Relaxed structures from a DFT study of the As vacancy at the Ga core of the 30° Shockley partial in GaAs (F-43m)

They can include metastable forms and reference structures, such as a clean host or a free molecule. Learned potentials proposed many of the starting structures, and made any amorphous part.

The defect in the dipole's cell (As287Ga288, charge -2, net moment 1 μB), relaxed in r2SCAN:
575
Lattice="21.4436 -19.6645 0.9696 20.3312 19.6645 -0.8532 0 0 16.0337" pbc="T T T"
As 12.49 9.424 -0.34
Ga 28.723 10.214 -0.291
As 17.199 6.13 -0.178
As 24.156 6.109 -0.163
Ga 19.521 6.936 -0.152
Ga 26.465 6.917 -0.217
As 19.49 9.39 -0.154
As 26.428 9.373 -0.213
Ga 14.826 10.231 -0.214
Ga 21.807 10.199 -0.156
As 14.844 12.686 -0.177
Ga 17.267 3.68 -0.12
As 21.804 12.655 -0.113
Ga 17.173 13.489 -0.111
Ga 24.113 13.47 -0.147
As 24.136 15.926 -0.07
Ga 15.218 0.413 0.05
As 17.239 15.944 -0.02
Ga 19.567 16.772 -0.007
As 12.971 -0.457 0.142
Ga 12.987 -2.919 0.286
Ga 26.876 -2.901 0.267
As 29.262 -6.922 0.408
Ga 10.728 -6.309 0.469
As 10.756 -3.898 0.477
As 8.391 -7.014 0.595
Ga 31.536 -5.884 0.637
Ga 31.362 -3.158 0.624
Ga 6.097 -2.904 0.722
As 6.14 -0.428 0.861
Ga 3.901 0.442 0.971
Ga 33.842 -2.797 1.077
As 41.219 -0.427 1.109
Ga 38.923 0.404 1.177
As 4.219 2.885 1.206
As 34.221 -0.342 1.336
Ga 6.58 3.694 1.268
As 6.637 6.15 1.369
Ga 34.486 3.727 1.504
As 34.524 6.176 1.533
As 32.192 2.972 1.644
Ga 8.982 6.95 1.56
Ga 11.331 10.282 1.64
As 30.184 -0.703 1.739
As 11.428 2.813 1.685
As 13.689 6.136 1.728
Ga 29.909 6.981 1.662
As 29.89 9.424 1.689
As 9.583 -0.622 1.765
Ga 27.702 3.641 1.822
Ga 13.745 3.681 1.799
As 27.628 6.108 1.776
Ga 22.999 6.924 1.844
Ga 16.019 6.95 1.812
As 15.999 9.404 1.801
As 22.963 9.38 1.843
Ga 18.324 10.213 1.849
Ga 25.273 10.189 1.8
As 25.262 12.644 1.837
As 25.395 2.834 1.883
As 18.437 2.852 1.906
Ga 20.755 3.661 1.908
As 20.683 6.116 1.859
As 18.336 12.668 1.893
Ga 20.654 13.483 1.903
As 23.234 -0.432 2.025
Ga 25.551 0.372 1.96
As 20.705 15.94 1.989
Ga 23.019 16.77 1.964
As 16.28 -0.417 2.11
Ga 11.766 0.399 2.075
Ga 18.583 0.403 2.061
As 18.724 -16.793 2.214
Ga 21.033 -15.962 2.18
As 21.043 -3.69 2.181
As 28.278 -3.619 2.171
Ga 16.409 -2.871 2.213
Ga 23.365 -2.887 2.175
As 21.103 -13.507 2.252
Ga 16.492 -12.677 2.313
Ga 23.422 -12.684 2.262
As 16.498 -10.224 2.334
As 23.448 -10.229 2.286
Ga 18.807 -9.41 2.29
Ga 25.774 -9.401 2.331
As 18.785 -6.957 2.271
As 25.768 -6.953 2.299
Ga 21.099 -6.142 2.251
As 14.115 -3.706 2.306
Ga 32.145 0.606 2.306
Ga 14.153 -6.162 2.351
Ga 28.077 -6.042 2.36
Ga 9.554 -3.011 2.408
As 30.451 -10.243 2.488
Ga 11.873 -9.449 2.465
As 11.858 -7.003 2.495
As 32.788 -6.917 2.587
Ga 7.231 -6.207 2.615
As 7.249 -3.76 2.671
Ga 7.494 0.416 2.748
Ga 35.125 -6.129 2.792
As 35.22 -3.682 2.931
Ga 37.55 -2.898 2.98
As 2.833 -0.428 2.98
Ga 0.546 0.416 3.044
As 37.8 -0.44 3.173
Ga 35.517 0.369 3.298
As 7.795 2.83 3.26
As 35.62 2.86 3.472
Ga 10.17 3.595 3.61
As 10.165 6.078 3.598
Ga 33.372 6.972 3.555
Ga 31.077 3.804 3.655
As 31.048 6.23 3.663
Ga 12.495 6.939 3.71
As 12.496 9.408 3.672
Ga 28.735 10.213 3.713
Ga 29.018 0.159 3.789
As 28.879 2.724 3.76
As 14.927 2.855 3.847
As 17.19 6.124 3.831
As 24.164 6.109 3.842
Ga 26.474 6.925 3.783
As 26.433 9.383 3.792
Ga 14.826 10.226 3.798
As 14.847 12.683 3.837
As 21.925 2.843 3.919
Ga 24.235 3.649 3.88
Ga 17.257 3.67 3.891
Ga 19.515 6.934 3.857
As 19.489 9.39 3.853
Ga 21.807 10.204 3.852
As 21.814 12.662 3.893
Ga 17.175 13.485 3.907
Ga 24.127 13.481 3.86
As 24.178 15.942 3.936
As 26.668 -0.474 3.984
Ga 22.078 0.388 4.017
As 17.248 15.94 4.012
Ga 19.566 16.767 4.017
Ga 26.95 -2.93 4.102
As 19.774 -0.423 4.053
Ga 15.058 0.411 4.083
As 22.182 -16.786 4.178
Ga 17.576 -15.966 4.239
Ga 24.509 -15.95 4.187
As 17.576 -3.692 4.213
As 24.578 -3.699 4.181
Ga 19.883 -2.876 4.175
As 12.732 -0.436 4.198
As 17.638 -13.506 4.301
As 24.585 -13.496 4.268
Ga 19.946 -12.685 4.265
Ga 26.918 -12.671 4.332
As 19.963 -10.229 4.291
As 26.959 -10.214 4.347
Ga 22.281 -9.411 4.286
As 15.323 -6.969 4.339
As 22.263 -6.959 4.265
Ga 17.628 -6.146 4.276
Ga 24.588 -6.146 4.279
As 31.738 -3.588 4.314
Ga 12.937 -2.885 4.298
As 13.044 -10.253 4.435
Ga 15.343 -9.42 4.35
As 29.329 -6.902 4.384
Ga 29.293 -9.362 4.458
Ga 10.667 -6.147 4.486
As 10.634 -3.665 4.5
As 8.381 -7 4.603
Ga 31.683 -6.008 4.577
Ga 6.165 -2.904 4.724
As 6.416 -0.44 4.819
Ga 32.246 0.613 4.807
Ga 4.088 0.415 4.943
Ga 34.012 -2.932 4.962
As 41.161 -0.43 5.143
Ga 38.871 0.406 5.221
As 4.247 2.872 5.205
As 34.365 -0.469 5.291
Ga 6.594 3.682 5.261
As 6.647 6.142 5.365
Ga 34.501 3.744 5.486
As 34.529 6.188 5.543
As 32.228 2.946 5.609
Ga 8.987 6.944 5.561
As 11.385 2.788 5.717
As 13.677 6.115 5.747
Ga 29.904 6.981 5.69
As 29.887 9.424 5.705
Ga 11.338 10.251 5.66
Ga 27.71 3.6 5.75
Ga 13.725 3.654 5.819
As 27.632 6.08 5.761
Ga 16.011 6.936 5.823
Ga 22.998 6.923 5.845
As 15.997 9.392 5.811
As 22.96 9.378 5.85
Ga 25.27 10.187 5.807
As 30.25 -0.425 5.875
As 25.395 2.823 5.879
As 18.441 2.854 5.911
Ga 20.756 3.662 5.911
As 20.683 6.116 5.865
Ga 18.324 10.204 5.859
As 25.254 12.639 5.852
As 18.342 12.659 5.902
Ga 20.66 13.48 5.91
As 23.22 -0.436 6.04
Ga 18.598 0.403 6.028
Ga 25.531 0.363 5.981
As 20.721 15.937 5.997
Ga 23.032 16.775 5.963
As 16.302 -0.421 6.056
As 18.717 -16.792 6.229
Ga 21.028 -15.959 6.193
As 21.058 -3.69 6.186
As 28.117 -3.664 6.226
Ga 16.407 -2.875 6.203
Ga 23.387 -2.888 6.162
Ga 30.496 -2.862 6.243
As 21.101 -13.503 6.262
Ga 16.497 -12.673 6.319
Ga 23.42 -12.675 6.271
As 16.5 -10.221 6.347
As 23.452 -10.221 6.294
Ga 18.809 -9.407 6.3
Ga 25.781 -9.399 6.336
As 18.785 -6.955 6.284
As 25.787 -6.946 6.299
Ga 14.156 -6.166 6.344
Ga 21.1 -6.142 6.261
As 14.115 -3.712 6.282
Ga 11.625 0.387 6.272
Ga 11.872 -9.455 6.437
As 11.86 -7.011 6.435
Ga 28.129 -6.115 6.355
As 30.454 -10.251 6.491
As 32.808 -6.958 6.603
Ga 7.224 -6.219 6.633
Ga 9.519 -3.01 6.626
As 7.221 -3.777 6.718
Ga 35.137 -6.157 6.823
As 2.874 -0.421 6.922
Ga 7.349 0.436 6.95
As 35.216 -3.705 6.958
Ga 37.541 -2.888 7.003
Ga 0.582 0.416 7.005
As 37.699 -0.421 7.216
As 9.515 -0.615 7.257
Ga 35.387 0.428 7.328
As 7.757 2.855 7.289
As 35.595 2.891 7.481
Ga 10.148 3.611 7.634
Ga 31.093 3.704 7.643
As 10.154 6.087 7.611
Ga 33.367 6.986 7.564
As 31.069 6.164 7.662
Ga 12.491 6.936 7.728
As 12.497 9.401 7.693
Ga 28.722 10.211 7.72
Ga 29.022 0.397 7.833
As 28.824 2.85 7.794
As 17.197 6.131 7.842
As 24.158 6.103 7.844
Ga 26.47 6.904 7.773
As 26.43 9.364 7.791
Ga 14.832 10.211 7.812
As 21.922 2.839 7.923
As 14.949 2.855 7.857
Ga 24.235 3.647 7.88
Ga 17.266 3.68 7.897
Ga 19.52 6.936 7.866
As 19.488 9.389 7.866
Ga 21.805 10.199 7.862
As 14.86 12.666 7.856
As 21.802 12.655 7.908
Ga 17.186 13.483 7.914
Ga 24.112 13.47 7.872
As 26.711 -0.429 7.991
Ga 22.041 0.385 8.026
As 17.258 15.938 8.017
As 24.135 15.926 7.954
Ga 19.581 16.771 8.025
As 19.731 -0.421 8.063
Ga 15.216 0.416 8.067
As 22.192 -16.787 8.179
Ga 24.518 -15.955 8.186
As 17.561 -3.688 8.217
As 24.558 -3.689 8.196
Ga 19.871 -2.874 8.171
Ga 26.897 -2.88 8.19
As 12.97 -0.456 8.158
Ga 17.571 -15.968 8.252
As 17.635 -13.508 8.311
As 24.587 -13.5 8.268
Ga 19.945 -12.686 8.275
Ga 26.922 -12.688 8.334
As 19.967 -10.229 8.299
Ga 22.285 -9.41 8.294
As 15.308 -6.963 8.35
As 22.275 -6.956 8.27
Ga 17.615 -6.142 8.284
Ga 24.602 -6.142 8.284
Ga 12.985 -2.919 8.302
As 13.024 -10.226 8.444
As 26.954 -10.227 8.354
Ga 15.332 -9.416 8.359
As 29.301 -6.933 8.413
As 31.651 -3.597 8.439
Ga 29.29 -9.399 8.468
Ga 10.726 -6.311 8.484
As 10.755 -3.899 8.492
As 8.39 -7.016 8.61
Ga 31.638 -6.069 8.551
Ga 6.097 -2.904 8.743
Ga 33.998 -2.834 8.928
As 6.141 -0.428 8.88
Ga 3.902 0.441 8.991
As 41.219 -0.428 9.127
Ga 38.921 0.402 9.19
As 4.219 2.884 9.225
As 34.17 -0.381 9.31
Ga 6.58 3.692 9.286
As 6.636 6.147 9.387
Ga 34.485 3.735 9.52
As 34.522 6.181 9.549
Ga 8.982 6.941 9.579
As 11.429 2.812 9.703
As 32.188 2.982 9.669
Ga 29.91 6.983 9.671
As 29.89 9.426 9.702
Ga 11.327 10.268 9.666
As 9.585 -0.622 9.783
Ga 13.745 3.681 9.824
Ga 27.683 3.666 9.813
As 13.688 6.138 9.761
As 27.623 6.124 9.778
Ga 16.02 6.947 9.836
As 15.998 9.401 9.832
Ga 25.276 10.183 9.809
As 30.045 -0.42 9.917
As 25.385 2.841 9.893
As 18.44 2.852 9.921
Ga 20.758 3.659 9.921
As 20.686 6.113 9.874
Ga 23.003 6.92 9.855
As 22.965 9.376 9.857
Ga 18.324 10.211 9.873
As 25.265 12.639 9.851
As 18.333 12.666 9.924
Ga 20.653 13.481 9.927
As 23.215 -0.43 10.033
Ga 25.521 0.385 9.979
As 20.702 15.938 10.023
Ga 23.018 16.768 9.99
As 16.282 -0.417 10.125
Ga 11.768 0.399 10.093
Ga 18.586 0.402 10.073
As 18.725 -16.795 10.232
Ga 21.035 -15.963 10.198
As 21.036 -3.691 10.185
Ga 16.41 -2.87 10.225
Ga 23.352 -2.882 10.17
As 21.103 -13.507 10.269
Ga 16.492 -12.677 10.329
Ga 23.423 -12.685 10.278
As 23.448 -10.229 10.303
Ga 18.806 -9.41 10.304
Ga 25.775 -9.41 10.345
As 18.785 -6.957 10.285
As 25.768 -6.956 10.313
Ga 21.1 -6.144 10.262
As 14.116 -3.705 10.32
As 28.051 -3.679 10.269
As 16.498 -10.225 10.35
Ga 14.152 -6.161 10.366
Ga 28.1 -6.131 10.387
Ga 9.556 -3.012 10.425
Ga 30.383 -2.83 10.363
Ga 32.167 0.639 10.382
As 30.448 -10.252 10.509
Ga 11.873 -9.446 10.48
As 11.858 -7.001 10.511
As 32.784 -6.926 10.609
Ga 7.232 -6.208 10.63
As 7.251 -3.761 10.689
Ga 35.127 -6.15 10.814
Ga 7.495 0.416 10.766
As 35.168 -3.695 10.931
Ga 37.524 -2.901 10.995
As 2.831 -0.429 10.999
Ga 0.543 0.414 11.062
As 37.781 -0.444 11.181
Ga 35.491 0.351 11.284
As 7.797 2.83 11.278
As 35.61 2.847 11.479
Ga 10.171 3.596 11.629
As 10.164 6.08 11.618
Ga 33.375 6.981 11.573
Ga 31.08 3.833 11.681
As 31.048 6.253 11.681
Ga 12.488 6.957 11.739
As 12.479 9.437 11.712
Ga 28.737 10.215 11.728
As 28.829 2.868 11.809
Ga 26.47 6.932 11.797
As 26.434 9.387 11.806
Ga 14.817 10.234 11.823
Ga 28.887 0.391 11.915
As 21.924 2.843 11.935
As 14.932 2.853 11.866
Ga 17.262 3.667 11.909
Ga 24.232 3.653 11.902
As 17.196 6.121 11.851
As 24.164 6.111 11.857
Ga 19.52 6.931 11.875
As 19.494 9.386 11.872
Ga 21.812 10.2 11.869
As 14.822 12.694 11.875
As 21.818 12.658 11.912
Ga 17.157 13.49 11.93
Ga 24.131 13.476 11.876
As 26.609 -0.429 12.026
Ga 22.074 0.39 12.041
As 17.197 15.945 12.044
As 24.183 15.938 11.955
Ga 19.534 16.768 12.04
As 19.772 -0.423 12.069
Ga 15.062 0.409 12.101
As 22.181 -16.788 12.196
Ga 24.508 -15.953 12.205
As 17.575 -3.693 12.226
As 24.5 -3.698 12.201
Ga 19.88 -2.876 12.187
Ga 26.816 -2.879 12.222
As 12.735 -0.435 12.215
Ga 17.569 -15.974 12.253
As 17.634 -13.512 12.316
As 24.582 -13.499 12.286
Ga 19.943 -12.689 12.281
Ga 26.914 -12.678 12.35
As 19.96 -10.232 12.307
Ga 22.277 -9.414 12.303
As 22.258 -6.962 12.279
Ga 17.629 -6.146 12.291
Ga 24.581 -6.149 12.3
Ga 12.94 -2.885 12.315
As 26.947 -10.22 12.367
Ga 15.345 -9.417 12.366
As 15.324 -6.967 12.355
As 29.292 -6.923 12.429
As 13.046 -10.245 12.451
Ga 29.282 -9.389 12.482
Ga 10.669 -6.146 12.503
As 10.637 -3.664 12.517
As 31.604 -3.555 12.501
As 8.383 -6.999 12.619
Ga 31.62 -6.032 12.574
Ga 6.169 -2.905 12.742
As 6.415 -0.44 12.836
Ga 33.993 -2.86 12.947
Ga 32.223 0.626 12.866
Ga 4.087 0.415 12.96
As 41.148 -0.43 13.156
Ga 38.855 0.402 13.235
As 4.248 2.872 13.222
As 34.356 -0.434 13.315
Ga 6.595 3.684 13.279
As 6.647 6.144 13.384
Ga 34.499 3.742 13.499
As 32.219 2.964 13.632
As 34.529 6.187 13.558
Ga 8.988 6.949 13.58
As 11.387 2.789 13.734
Ga 29.903 6.995 13.713
As 29.888 9.435 13.724
Ga 11.305 10.328 13.69
Ga 13.726 3.655 13.835
Ga 27.676 3.667 13.814
As 13.679 6.119 13.762
As 27.619 6.127 13.797
Ga 16.013 6.939 13.839
As 15.997 9.396 13.827
Ga 25.273 10.184 13.826
As 30.172 -0.331 13.866
As 25.38 2.839 13.912
As 18.445 2.851 13.929
Ga 20.76 3.66 13.934
As 20.688 6.114 13.883
Ga 23.002 6.922 13.865
As 22.963 9.376 13.868
Ga 18.324 10.206 13.873
As 25.258 12.637 13.869
As 18.338 12.662 13.917
Ga 20.657 13.479 13.924
Ga 18.601 0.401 14.049
As 20.713 15.937 14.006
Ga 23.028 16.775 13.975
As 16.305 -0.424 14.074
As 23.204 -0.43 14.072
Ga 25.509 0.38 14.051
As 18.71 -16.795 14.244
Ga 21.024 -15.962 14.209
As 21.034 -3.691 14.208
As 27.991 -3.649 14.25
Ga 16.412 -2.876 14.222
Ga 23.35 -2.882 14.204
As 21.096 -13.506 14.279
Ga 16.497 -12.673 14.335
Ga 23.415 -12.678 14.288
As 23.444 -10.225 14.312
Ga 18.807 -9.409 14.317
As 18.782 -6.956 14.3
As 25.764 -6.948 14.324
Ga 21.096 -6.143 14.279
As 14.118 -3.711 14.3
Ga 11.627 0.387 14.289
As 16.499 -10.222 14.363
Ga 25.771 -9.401 14.358
Ga 14.159 -6.165 14.361
Ga 28.091 -6.099 14.398
Ga 30.287 -2.741 14.426
As 30.446 -10.241 14.516
Ga 11.874 -9.45 14.456
As 11.863 -7.007 14.452
Ga 9.522 -3.009 14.643
As 32.723 -6.84 14.675
Ga 7.227 -6.22 14.65
As 7.225 -3.778 14.735
Ga 35.084 -6.112 14.842
As 2.869 -0.421 14.936
As 35.065 -3.664 15.025
Ga 37.444 -2.887 15.031
Ga 0.575 0.415 15.018
Ga 7.35 0.437 14.966
As 37.698 -0.425 15.235
As 9.516 -0.615 15.272
As 7.758 2.857 15.306
Ga 35.402 0.432 15.372
As 35.596 2.896 15.494
Ga 10.149 3.614 15.65
As 10.155 6.092 15.627
Ga 33.37 6.986 15.582
Ga 31.086 3.721 15.672
As 31.069 6.177 15.681
Ga 12.488 6.952 15.733
As 28.819 2.872 15.819
Ga 29.069 0.427 15.925
As 21.921 2.84 15.949
As 14.951 2.853 15.87
Ga 24.232 3.654 15.917
As 26.739 -0.432 16.014
As 19.729 -0.421 16.088
Ga 22.038 0.384 16.063
As 22.189 -16.788 16.194
Ga 24.516 -15.956 16.202
As 17.559 -3.688 16.241
As 24.533 -3.684 16.22
Ga 19.868 -2.874 16.202
Ga 17.57 -15.965 16.267
As 17.634 -13.506 16.328
As 24.584 -13.502 16.286
Ga 19.943 -12.686 16.293
As 19.964 -10.23 16.317
Ga 22.28 -9.409 16.315
As 22.266 -6.957 16.289
Ga 17.616 -6.143 16.303
Ga 24.589 -6.135 16.316
Ga 26.918 -12.689 16.351
As 26.945 -10.229 16.373
Ga 15.334 -9.415 16.376
As 15.309 -6.962 16.367
As 13.026 -10.226 16.461
Ga 29.276 -9.388 16.49
